Relaxed point defects in TbTh2Al6 (P6/mmm)

Each is one defect in a periodic cell, named by the atoms that it adds and removes. Nearby atoms may have rearranged, and its site needn't be the most stable one. Unless it was free, the lattice is the bulk crystal's, which may come from another functional.

One interstitial H atom (Al36HTb6Th12), relaxed in r2SCAN with the lattice free:
55
Lattice="-6.7383 -3.8904 0 6.7383 -3.8904 0 0 -0.0001 23.1093" pbc="T T T"
Al -4.491 -2.617 0.002
Tb -2.231 -3.921 1.743
Tb 2.248 -3.898 1.743
Tb -0.012 -0.031 1.743
Al -4.491 -2.617 3.381
Al -0.004 -5.207 3.483
Al 0.001 -2.617 3.508
Al 4.494 -2.617 3.508
Al -2.239 -1.317 3.483
Al 2.248 -1.327 3.483
Th 2.248 -3.97 5.505
Th -6.688 -3.885 5.505
Th -2.294 -3.885 5.505
H -4.491 -2.617 5.599
Al -0.012 -5.202 7.53
Al 0.001 -2.617 7.494
Al 4.494 -2.617 7.494
Al -2.231 -1.312 7.53
Al 2.248 -1.336 7.53
Al -4.491 -2.617 7.64
Th -2.232 -3.921 9.528
Th 2.248 -3.899 9.528
Th -0.011 -0.03 9.528
Al 0.002 -5.211 11.568
Al -4.491 -2.617 11.558
Al 0.001 -2.617 11.567
Al 4.494 -2.617 11.567
Al -2.246 -1.321 11.568
Al 2.248 -1.319 11.568
Th -2.245 -3.913 13.593
Th 2.248 -3.914 13.593
Th 0.002 -0.023 13.593
Al 0.001 -5.21 15.615
Al -4.491 -2.617 15.612
Al 0.001 -2.617 15.615
Al 4.494 -2.617 15.615
Al -2.244 -1.32 15.615
Al 2.248 -1.32 15.615
Th -2.245 -3.913 17.627
Th 2.248 -3.914 17.627
Th 0.002 -0.023 17.627
Al 0.002 -5.211 19.634
Al -4.491 -2.617 19.625
Al 0.001 -2.617 19.634
Al 4.494 -2.617 19.634
Al -2.245 -1.32 19.634
Al 2.248 -1.319 19.634
Tb -2.246 -3.913 21.369
Tb 2.248 -3.915 21.369
Tb 0.002 -0.023 21.369
Al 0.004 -5.212 23.098
Al 0.001 -2.617 23.098
Al 4.494 -2.617 23.098
Al -2.247 -1.321 23.098
Al 2.248 -1.318 23.098
